Relaxed structures: C2/m CuAl(10-1) on I4/mmm TiH2(101)

2 cells of CuAl(10-1) on 10 of TiH2(101), with [010] along [1-2-1]; the film is strained by +3.6% and +1.7% in the plane and −1.8% along its normal. The learned potential PET-MAD placed the film on the substrate, for up to three pairs of terminations. DFT then relaxed up to 6 Å on each side of the interface, with the rest of the substrate held and the rest of the film rigid, and the same atoms of each slab alone.

The strained slab of C2/m CuAl(10-1) alone (40 Al and 40 Cu atoms), relaxed in r2SCAN+rVV10:
80
Lattice="-1.1665 8.1862 0 -9.4655 -5.4575 0 0 0 25.92" pbc="T T F"
Cu -3.887 1.782 6.62
Cu -4.466 5.874 6.622
Al -5.841 -2.664 7.076
Al -6.426 1.429 7.077
Al -2.421 -0.102 7.326
Al -3.006 3.988 7.33
Cu -4.844 -0.438 7.353
Cu -5.429 3.655 7.351
Cu -7.401 -0.794 7.569
Cu -7.982 3.3 7.569
Cu -9.466 -5.245 7.878
Cu -10.047 -1.152 7.87
Al -8.454 -3.018 8.141
Al -9.039 1.076 8.14
Cu -1.662 2.079 8.398
Cu -2.247 6.171 8.396
Al -4.2 1.74 8.923
Al -4.785 5.841 8.924
Al -5.835 -0.578 9.546
Al -6.414 3.516 9.547
Cu -8.49 -0.938 9.785
Cu -9.066 3.156 9.786
Al -1.263 0.039 10.044
Al -1.842 4.133 10.043
Cu -9.611 -3.181 10.614
Cu -10.195 0.915 10.613
Al -7.167 -2.84 10.742
Al -7.75 1.252 10.741
Cu -2.698 1.929 10.854
Cu -3.281 6.021 10.854
Cu -4.778 -2.522 11.058
Cu -5.361 1.572 11.058
Al -3.696 -0.289 11.534
Al -4.278 3.805 11.534
Cu -6.423 -0.646 11.919
Cu -7.006 3.447 11.919
Al -9.047 -1.025 12.137
Al -9.631 3.068 12.137
Al -1.209 2.16 12.852
Al -1.792 6.253 12.852
Cu -3.836 1.782 13.068
Cu -4.419 5.875 13.068
Al -5.951 -2.668 13.423
Al -6.534 1.425 13.423
Cu -4.865 -0.449 14.028
Cu -5.448 3.644 14.028
Cu -7.502 -0.795 14.117
Cu -8.085 3.298 14.117
Al -2.49 -0.115 14.178
Al -3.073 3.978 14.178
Cu -0.092 0.213 14.341
Cu -0.675 4.306 14.341
Al -8.408 -3.005 14.849
Al -8.992 1.088 14.849
Cu -1.794 2.066 15.203
Cu -2.377 6.159 15.203
Al -4.389 1.706 15.486
Al -4.972 5.799 15.486
Al -6.048 -0.611 16.133
Al -6.631 3.483 16.133
Cu -8.564 -0.942 16.378
Cu -9.148 3.151 16.378
Al -1.274 0.046 16.829
Al -1.857 4.139 16.829
Cu -9.624 -3.174 17.07
Cu -10.208 0.919 17.07
Cu -2.881 1.912 17.518
Cu -3.465 6.005 17.518
Cu -4.909 -2.536 17.646
Cu -5.492 1.557 17.646
Al -7.33 -2.866 17.766
Al -7.913 1.227 17.766
Al -3.887 -0.309 17.984
Al -4.47 3.784 17.984
Cu -6.561 -0.673 18.47
Cu -7.144 3.42 18.47
Al -9.163 -1.037 18.835
Al -9.746 3.056 18.835
Al -1.173 2.12 19.284
Al -1.757 6.213 19.284

The interface (40 Al, 40 Cu, 80 H and 40 Ti atoms), relaxed in r2SCAN+rVV10:
200
Lattice="-1.1665 8.1862 0 -9.4655 -5.4575 0 0 0 35.84" pbc="T T F"
H -8.954 -3.914 6.637
H -7.294 -1.185 6.637
H -4.221 -1.185 6.637
H -8.707 1.544 6.637
H -5.634 1.544 6.637
H -2.561 1.544 6.637
H -7.047 4.272 6.637
H -3.974 4.272 6.637
H -0.901 4.272 6.637
H -2.314 7.001 6.637
Ti -7.388 -2.997 7.421
Ti -8.801 -0.268 7.421
Ti -5.728 -0.268 7.421
Ti -2.655 -0.268 7.421
Ti -10.214 2.461 7.421
Ti -7.142 2.461 7.421
Ti -4.069 2.461 7.421
Ti -0.996 2.461 7.421
Ti -5.482 5.189 7.421
Ti -2.409 5.189 7.421
H -8.922 -2.065 8.012
H -5.849 -2.065 8.012
H -10.335 0.664 8.012
H -7.262 0.664 8.012
H -4.189 0.664 8.012
H -1.116 0.664 8.012
H -8.675 3.393 8.012
H -5.602 3.393 8.012
H -2.529 3.393 8.012
H -3.943 6.122 8.012
H -7.453 -2.953 9.263
H -8.866 -0.225 9.263
H -5.794 -0.225 9.263
H -2.72 -0.225 9.263
H -10.28 2.504 9.263
H -7.207 2.504 9.263
H -4.134 2.504 9.263
H -1.061 2.504 9.263
H -5.547 5.233 9.263
H -2.474 5.233 9.263
Ti -8.987 -2.017 9.919
Ti -5.914 -2.017 9.919
Ti -7.327 0.712 9.919
Ti -4.254 0.712 9.919
Ti -1.181 0.712 9.919
Ti -8.74 3.441 9.919
Ti -5.667 3.441 9.919
Ti -2.594 3.441 9.919
Ti -4.007 6.169 9.919
Ti -0.934 6.169 9.919
H -9.106 -3.814 10.535
H -7.446 -1.086 10.535
H -4.373 -1.086 10.535
H -8.86 1.643 10.535
H -5.787 1.643 10.535
H -2.714 1.643 10.535
H -7.2 4.372 10.535
H -4.127 4.372 10.535
H -1.054 4.372 10.535
H -2.467 7.101 10.535
H -5.976 -1.956 11.825
H -9.041 -1.945 11.813
H -7.37 0.773 11.83
H -4.329 0.75 11.834
H -1.263 0.764 11.807
H -8.787 3.484 11.812
H -5.727 3.475 11.832
H -2.677 3.5 11.823
H -4.104 6.212 11.825
H -1.011 6.238 11.819
Ti -9.165 -3.759 12.384
Ti -8.919 1.683 12.435
Ti -2.812 1.697 12.44
Ti -7.25 4.427 12.427
Ti -1.127 4.456 12.412
Ti -2.576 7.158 12.425
Ti -7.501 -1.003 12.457
Ti -4.455 -1.024 12.484
Ti -5.829 1.686 12.489
Ti -4.216 4.42 12.463
H -7.596 -2.827 13.04
H -10.452 2.606 13.024
H -1.231 2.627 12.953
H -9.03 -0.1 13.121
H -2.903 -0.1 13.135
H -7.357 2.615 13.076
H -2.647 5.349 13.095
H -5.71 5.353 13.136
H -5.953 -0.093 13.176
H -4.297 2.625 13.176
H -9.063 -3.802 14.268
H -8.945 1.679 14.318
H -7.2 4.419 14.345
H -1.099 4.438 14.344
H -2.591 7.146 14.307
H -7.486 -0.979 14.405
H -4.459 -0.987 14.443
H -5.858 1.729 14.4
H -2.798 1.723 14.355
H -4.22 4.392 14.416
Ti -1.08 2.562 14.79
Ti -7.52 -2.852 14.922
Ti -10.47 2.607 14.933
Ti -7.442 2.653 14.995
Ti -2.683 5.312 15.019
Ti -9.031 -0.076 15.113
Ti -2.894 -0.045 15.089
Ti -5.691 5.349 15.07
Ti -5.97 -0.003 15.18
Ti -4.347 2.616 15.166
H -2.667 3.48 15.435
H -9.06 -1.948 15.464
H -1.283 0.866 15.514
H -8.924 3.572 15.49
H -1.148 6.271 15.508
H -6.031 -1.872 15.593
H -7.508 0.884 15.607
H -5.877 3.541 15.656
H -4.15 6.304 15.709
H -4.397 0.824 15.835
Al -2.512 7.019 17.046
Cu -8.836 -2.229 17.132
Cu -9.122 1.852 17.114
Al -2.15 2.849 17.081
Al -6 -1.891 17.424
Al -6.505 2.155 17.521
Al -9.452 -4.454 17.839
Cu -8.127 4.078 17.82
Al -10.111 -0.306 17.907
Cu -7.612 -0.087 17.862
Cu -4.92 0.31 17.923
Cu -5.542 4.463 18.026
Cu -3.016 4.852 18.275
Cu -2.387 0.671 18.438
Al -3.482 -1.538 18.832
Al -4.082 2.565 18.853
Cu -1.169 2.941 19.218
Cu -1.767 7.027 19.28
Al -8.09 -2.217 19.422
Al -8.7 1.907 19.452
Al -6.529 0.115 20.052
Al -7.085 4.209 20.061
Cu -3.986 0.479 20.348
Cu -4.465 4.586 20.348
Al -1.108 0.867 20.714
Al -1.715 4.948 20.702
Cu -2.796 2.706 21.241
Cu -3.391 6.836 21.25
Cu -9.635 -2.385 21.447
Al -4.636 -1.713 21.4
Al -5.205 2.401 21.443
Cu -10.216 1.708 21.468
Cu -7.021 -2.041 21.592
Cu -7.595 2.069 21.58
Al -8.072 -4.262 22.152
Al -8.655 -0.169 22.152
Cu -5.96 0.19 22.507
Cu -6.543 4.283 22.507
Al -3.335 0.569 22.725
Al -3.918 4.662 22.725
Al -1.708 2.841 23.44
Al -2.292 6.934 23.44
Cu -8.546 -2.239 23.656
Cu -9.13 1.855 23.656
Al -5.848 -1.881 24.011
Al -6.432 2.212 24.011
Cu -7.512 -0.018 24.534
Cu -8.095 4.075 24.534
Cu -4.862 0.341 24.688
Cu -5.445 4.435 24.688
Al -9.314 -4.436 24.831
Al -9.897 -0.343 24.831
Cu -2.241 0.695 24.9
Cu -2.824 4.788 24.9
Al -3.346 -1.539 25.489
Al -3.93 2.554 25.489
Cu -1.247 2.918 25.83
Cu -1.83 7.011 25.83
Al -7.986 -2.168 26.032
Al -8.569 1.925 26.032
Al -6.314 0.151 26.67
Al -6.897 4.244 26.67
Cu -3.802 0.487 26.916
Cu -4.385 4.58 26.916
Al -1.129 0.847 27.467
Al -1.712 4.941 27.467
Cu -9.523 -2.379 27.985
Cu -10.106 1.714 27.985
Cu -2.712 2.718 27.983
Cu -3.296 6.811 27.983
Cu -6.929 -2.024 28.206
Cu -7.513 2.069 28.206
Al -4.512 -1.695 28.32
Al -5.095 2.398 28.32
Al -7.934 -4.25 28.413
Al -8.518 -0.156 28.413
Cu -5.9 0.2 29.019
Cu -6.483 4.293 29.019
Al -3.331 0.551 29.308
Al -3.914 4.644 29.308

The strained slab of C2/m CuAl(10-1) alone (40 Al and 40 Cu atoms), relaxed in r2SCAN+rVV10:
80
Lattice="-1.1665 8.1862 0 -9.4655 -5.4575 0 0 0 25.6" pbc="T T F"
Al -1.717 2.863 6.535
Al -2.297 6.952 6.532
Cu -8.606 -2.237 6.83
Cu -9.185 1.854 6.824
Al -6.004 -1.884 7.372
Al -6.588 2.208 7.373
Al -9.423 -4.442 7.473
Al -10.006 -0.346 7.487
Cu -7.576 -0.013 7.646
Cu -8.16 4.08 7.646
Cu -4.987 0.337 7.86
Cu -2.328 0.702 7.879
Cu -5.57 4.43 7.859
Cu -2.916 4.794 7.87
Al -3.321 -1.523 8.393
Al -3.904 2.57 8.393
Cu -1.219 2.939 8.935
Cu -1.81 7.034 8.937
Al -8.16 -2.187 9.181
Al -8.747 1.909 9.178
Al -6.544 0.126 9.833
Al -7.126 4.216 9.833
Cu -3.792 0.502 10.03
Cu -4.374 4.597 10.029
Al -1.118 0.869 10.341
Al -1.701 4.962 10.339
Al -4.601 -1.695 11.05
Cu -2.782 2.733 10.975
Cu -3.366 6.824 10.976
Al -5.184 2.399 11.051
Cu -9.643 -2.377 11.178
Cu -10.225 1.716 11.178
Cu -6.994 -2.022 11.334
Cu -7.578 2.071 11.332
Al -8.056 -4.252 11.871
Al -8.64 -0.159 11.871
Cu -5.944 0.2 12.227
Cu -6.527 4.293 12.227
Al -3.32 0.579 12.445
Al -3.903 4.672 12.445
Al -1.693 2.852 13.16
Al -2.276 6.945 13.16
Cu -8.531 -2.228 13.376
Cu -9.114 1.865 13.376
Al -5.833 -1.871 13.731
Al -6.416 2.222 13.731
Cu -7.497 -0.008 14.254
Cu -8.08 4.085 14.254
Cu -4.846 0.352 14.407
Cu -5.429 4.445 14.407
Al -9.299 -4.426 14.55
Al -9.882 -0.332 14.55
Cu -2.226 0.705 14.62
Cu -2.809 4.798 14.62
Al -3.331 -1.529 15.209
Al -3.914 2.564 15.209
Cu -1.232 2.929 15.55
Cu -1.815 7.022 15.55
Al -7.97 -2.157 15.751
Al -8.554 1.936 15.751
Al -6.298 0.162 16.39
Al -6.881 4.255 16.39
Cu -3.786 0.497 16.635
Cu -4.37 4.59 16.635
Al -1.114 0.858 17.186
Al -1.697 4.951 17.186
Cu -9.508 -2.368 17.705
Cu -10.091 1.725 17.705
Cu -2.697 2.728 17.703
Cu -3.28 6.821 17.703
Cu -6.914 -2.013 17.925
Cu -7.497 2.08 17.925
Al -4.497 -1.685 18.039
Al -5.08 2.408 18.039
Al -7.919 -4.239 18.133
Al -8.502 -0.146 18.133
Cu -5.885 0.211 18.739
Cu -6.468 4.304 18.739
Al -3.315 0.562 19.028
Al -3.899 4.655 19.028

The interface (40 Al, 40 Cu, 80 H and 40 Ti atoms), relaxed in r2SCAN+rVV10:
200
Lattice="-1.1665 8.1862 0 -9.4655 -5.4575 0 0 0 35.84" pbc="T T F"
H -8.954 -3.914 6.603
H -7.294 -1.185 6.603
H -4.221 -1.185 6.603
H -8.707 1.544 6.603
H -5.634 1.544 6.603
H -2.561 1.544 6.603
H -7.047 4.272 6.603
H -3.974 4.272 6.603
H -0.901 4.272 6.603
H -2.314 7.001 6.603
Ti -7.388 -2.997 7.387
Ti -8.801 -0.268 7.387
Ti -5.728 -0.268 7.387
Ti -2.655 -0.268 7.387
Ti -10.214 2.461 7.387
Ti -7.142 2.461 7.387
Ti -4.069 2.461 7.387
Ti -0.996 2.461 7.387
Ti -5.482 5.189 7.387
Ti -2.409 5.189 7.387
H -8.922 -2.065 7.978
H -5.849 -2.065 7.978
H -10.335 0.664 7.978
H -7.262 0.664 7.978
H -4.189 0.664 7.978
H -1.116 0.664 7.978
H -8.675 3.393 7.978
H -5.602 3.393 7.978
H -2.529 3.393 7.978
H -3.943 6.122 7.978
H -7.453 -2.953 9.229
H -8.866 -0.225 9.229
H -5.794 -0.225 9.229
H -2.72 -0.225 9.229
H -10.28 2.504 9.229
H -7.207 2.504 9.229
H -4.134 2.504 9.229
H -1.061 2.504 9.229
H -5.547 5.233 9.229
H -2.474 5.233 9.229
Ti -8.987 -2.017 9.885
Ti -5.914 -2.017 9.885
Ti -7.327 0.712 9.885
Ti -4.254 0.712 9.885
Ti -1.181 0.712 9.885
Ti -8.74 3.441 9.885
Ti -5.667 3.441 9.885
Ti -2.594 3.441 9.885
Ti -4.007 6.169 9.885
Ti -0.934 6.169 9.885
H -9.106 -3.814 10.501
H -7.446 -1.086 10.501
H -4.373 -1.086 10.501
H -8.86 1.643 10.501
H -5.787 1.643 10.501
H -2.714 1.643 10.501
H -7.2 4.372 10.501
H -4.127 4.372 10.501
H -1.054 4.372 10.501
H -2.467 7.101 10.501
H -9.074 -1.972 11.787
H -6.031 -1.972 11.785
H -7.429 0.769 11.793
H -4.368 0.798 11.769
H -1.255 0.779 11.781
H -8.82 3.479 11.807
H -5.769 3.513 11.784
H -2.682 3.54 11.781
H -0.994 6.245 11.793
H -4.092 6.265 11.776
Ti -2.817 1.739 12.346
Ti -9.172 -3.783 12.428
Ti -7.558 -1.027 12.419
Ti -4.507 -1.002 12.355
Ti -5.916 1.733 12.413
Ti -7.306 4.416 12.441
Ti -4.237 4.479 12.373
Ti -1.134 4.463 12.398
Ti -2.521 7.175 12.404
Ti -8.937 1.71 12.473
H -2.906 -0.089 12.922
H -6.009 -0.082 13.037
H -1.242 2.641 12.984
H -4.33 2.673 13.01
H -5.758 5.384 13.027
H -2.665 5.377 13.049
H -7.645 -2.844 13.107
H -9.054 -0.089 13.095
H -10.449 2.624 13.154
H -7.415 2.642 13.166
H -2.81 1.828 14.23
H -9.147 -3.821 14.323
H -4.505 -0.969 14.267
H -4.307 4.544 14.274
H -1.158 4.498 14.324
H -2.564 7.219 14.29
H -7.542 -1.025 14.354
H -5.956 1.771 14.355
H -7.366 4.424 14.355
H -8.965 1.731 14.452
Ti -2.958 0.058 14.773
Ti -5.995 -0.069 14.947
Ti -1.147 2.646 14.851
Ti -4.41 2.748 14.901
Ti -5.89 5.432 14.946
Ti -9.033 -0.114 15.02
Ti -2.772 5.447 14.985
Ti -7.675 -2.819 15.082
Ti -10.504 2.604 15.212
Ti -7.418 2.684 15.203
H -2.74 3.597 15.187
H -4.465 0.923 15.359
H -3.112 -1.747 15.468
H -9.182 -1.883 15.628
H -6.146 -1.81 15.61
H -7.485 0.818 15.631
H -1.411 0.881 15.58
H -5.862 3.634 15.605
H -8.969 3.57 15.708
H -1.097 6.172 15.806
Al -2.618 3.251 16.947
Al -1.931 -0.87 16.98
Al -4.194 0.921 17.204
Cu -6.263 -3.535 17.311
Cu -7.152 0.643 17.3
Al -4.617 5.03 17.264
Al -9.149 -3.726 17.467
Al -9.743 0.375 17.7
Al -5.56 -1.271 17.866
Cu -8.001 -1.574 18.181
Cu -8.57 2.564 18.228
Al -6.157 2.742 18.24
Cu -1.008 3.572 18.594
Cu -1.522 7.797 18.614
Cu -3.299 -0.927 18.931
Cu -3.865 3.174 18.947
Al -2.087 1.338 19.214
Al -2.631 5.471 19.156
Cu -5.543 5.007 19.526
Cu -4.86 0.945 19.597
Al -6.895 -3.45 19.683
Al -7.402 0.56 19.736
Al -8.956 -1.687 20.486
Al -9.497 2.395 20.517
Cu -1.563 -0.672 20.759
Cu -2.155 3.421 20.776
Al -4.456 -1.075 21.125
Al -5.018 3.008 21.166
Cu -3.282 1.163 21.647
Cu -3.89 5.276 21.584
Cu -5.936 0.793 21.812
Al -0.856 1.504 21.774
Cu -6.519 4.901 21.794
Al -1.461 5.601 21.797
Cu -7.924 -3.622 21.931
Cu -8.522 0.456 21.942
Al -6.899 -1.403 22.534
Al -7.482 2.69 22.534
Cu -9.594 -1.762 22.889
Cu -10.178 2.331 22.889
Al -2.17 -0.777 23.108
Al -2.753 3.316 23.108
Al -4.38 1.044 23.823
Al -4.963 5.137 23.823
Cu -6.424 -3.427 24.039
Cu -7.008 0.666 24.039
Al -9.122 -3.785 24.394
Al -9.706 0.308 24.394
Cu -8.044 -1.555 24.898
Cu -8.627 2.538 24.898
Cu -1.25 3.542 25.091
Cu -1.833 7.635 25.091
Al -5.658 -1.231 25.196
Al -6.241 2.862 25.196
Cu -3.236 -0.9 25.328
Cu -3.82 3.193 25.328
Al -2.117 1.337 25.905
Al -2.701 5.43 25.905
Cu -4.91 0.957 26.134
Cu -5.493 5.05 26.134
Al -6.986 -3.499 26.412
Al -7.569 0.594 26.412
Al -9.245 -1.726 27.017
Al -9.829 2.367 27.017
Cu -1.7 -0.695 27.526
Cu -2.283 3.398 27.526
Al -4.354 -1.053 27.799
Al -4.937 3.04 27.799
Cu -3.366 1.166 28.074
Cu -3.949 5.259 28.074
Cu -5.988 0.811 28.34
Cu -6.571 4.904 28.34
Cu -8.013 -3.64 28.587
Cu -8.597 0.453 28.587
Al -6.991 -1.413 28.732
Al -0.996 1.483 28.659
Al -7.574 2.681 28.732
Al -1.58 5.577 28.659
Cu -9.524 -1.76 29.336
Cu -10.107 2.333 29.336

The strained slab of C2/m CuAl(10-1) alone (40 Al and 40 Cu atoms), relaxed in r2SCAN+rVV10:
80
Lattice="-1.1665 8.1862 0 -9.4655 -5.4575 0 0 0 25.92" pbc="T T F"
Al -2.215 -0.714 6.645
Al -2.794 3.379 6.643
Al -4.318 1.089 7.054
Al -4.901 5.179 7.054
Cu -6.327 -3.378 7.434
Cu -6.91 0.716 7.434
Al -8.954 -3.729 7.908
Al -9.537 0.364 7.908
Al -5.538 -1.181 8.09
Al -6.124 2.912 8.095
Cu -7.96 -1.504 8.273
Cu -8.545 2.589 8.273
Cu -1.088 3.602 8.374
Cu -1.673 7.695 8.373
Cu -3.251 -0.865 8.846
Cu -3.835 3.229 8.842
Al -2.14 1.372 9.036
Al -2.723 5.465 9.036
Cu -4.882 1.002 9.531
Cu -5.466 5.095 9.531
Al -6.824 -3.427 9.789
Al -7.407 0.665 9.789
Al -9.039 -1.651 10.426
Al -9.622 2.441 10.426
Cu -1.596 -0.642 10.677
Cu -2.181 3.451 10.676
Al -4.458 -1.032 11.074
Al -5.04 3.061 11.073
Cu -3.309 1.213 11.571
Cu -3.892 5.307 11.571
Al -0.904 1.54 11.717
Al -1.488 5.632 11.717
Cu -5.935 0.849 11.789
Cu -6.518 4.941 11.789
Cu -7.982 -3.591 11.937
Cu -8.565 0.502 11.937
Al -6.922 -1.363 12.476
Al -7.505 2.73 12.476
Cu -9.617 -1.722 12.832
Cu -10.201 2.371 12.832
Al -2.193 -0.737 13.05
Al -2.776 3.356 13.05
Al -4.403 1.084 13.765
Al -4.986 5.177 13.765
Cu -6.447 -3.387 13.981
Cu -7.031 0.706 13.981
Al -9.145 -3.744 14.336
Al -9.729 0.349 14.336
Cu -8.067 -1.515 14.841
Cu -8.65 2.579 14.841
Cu -1.273 3.583 15.034
Cu -1.856 7.676 15.034
Al -5.681 -1.191 15.139
Al -6.264 2.902 15.139
Cu -3.259 -0.86 15.27
Cu -3.843 3.233 15.27
Al -2.14 1.377 15.847
Al -2.724 5.47 15.847
Cu -4.933 0.997 16.077
Cu -5.516 5.09 16.077
Al -7.009 -3.459 16.355
Al -7.592 0.634 16.355
Al -9.269 -1.686 16.96
Al -9.852 2.407 16.96
Cu -1.723 -0.655 17.468
Cu -2.306 3.439 17.468
Al -4.377 -1.013 17.741
Al -4.96 3.08 17.741
Cu -3.389 1.207 18.017
Cu -3.972 5.3 18.017
Cu -6.011 0.851 18.282
Cu -6.594 4.945 18.282
Cu -8.036 -3.6 18.529
Cu -8.62 0.493 18.529
Al -1.019 1.524 18.601
Al -1.603 5.617 18.601
Al -7.014 -1.372 18.674
Al -7.597 2.721 18.674
Cu -9.547 -1.719 19.279
Cu -10.13 2.374 19.279
